Computed properties of MgAu2SnS4 (P-42m)

MgAu2SnS4 was modelled from MgAg2SnS4 (P-42m; itself a constructed crystal) by replacing Ag by Au.

Method
VASP relaxed the cell in r2SCAN, with PBE PAW potentials (Mg, S, Sn_d, Au), a 450 eV cutoff, Gaussian smearing of 0.02 eV. That geometry also served for the hybrid HSE06 (VASP). A copy was also relaxed with PBEsol (VASP).

Computing times, on virtual CPUs of a shared Intel Xeon server
Method | k-points | One run
r2SCAN (VASP) | 5×5×5 | not given
r2SCAN (GPAW) | 5×5×5 | 2.8 min on 2 CPUs
PBEsol (VASP) | 5×5×5 | not given
SCAN (VASP) | 5×5×5 | not given
OFR2 (VASP) | 5×5×5 | not given
r2SCAN0 (VASP) | 3×3×3 | not given
HSE06 (VASP) | 3×3×3 | not given
One run is the wall time to compute the 8-atom cell from scratch, at fixed geometry with those k-points, plus any analysis of its bands, orbitals and charges, which differs between methods. Semilocal runs correct the energies, forces and stresses of HSE06 (VASP) for a coarse k-mesh, and a single run's time leaves them out.

A machine-learned potential finds that this structure, once disturbed, distorts and gains at least 79 meV per atom. The formation energy's elemental references include the S8 molecule. The HSE06 k-mesh is coarse, which can put its gap about 0.1 eV off.

Structure
The crystal is tetragonal (P-42m). Its primitive cell in fractional coordinates:
a, b, c = 5.716, 5.716, 5.725 Å; α, β, γ = 90°, 90°, 90°
Mg 0.5 0.5 0.5
S 0.2479 0.2479 0.2575
S 0.2479 0.7521 0.7425
S 0.7521 0.7521 0.2575
S 0.7521 0.2479 0.7425
Au 0.5 0 0
Au 0 0.5 0
Sn 0 0 0.5

Stability
At 0 K, PBEsol finds it unstable, with imaginary vibration at the zone centre (down to 37i cm⁻¹).

Properties
Property | Method and value
Band gap (eV) | r2SCAN gives 0.06, HSE06 gives 0.67, PBEsol gives 0.00
Formation energy (eV/atom) | r2SCAN gives −0.478, PBEsol gives −0.396
Volume per atom (Å³) | r2SCAN gives 23.38, PBEsol gives 22.96
Harmonic-mean electron mass (m_e) | HSE06 gives 0.125
Harmonic-mean hole mass (m_e) | HSE06 gives 0.29
Highest TO phonon at Γ (cm⁻¹) | PBEsol gives 324

The r2SCAN gap is so narrow that the bands may be crossed or inverted. r2SCAN0 typically makes a semiconductor's gap 0.7 eV too wide. The hybrid r2SCAN0 in the program VASP disagrees on the band gap, giving 1.47 eV.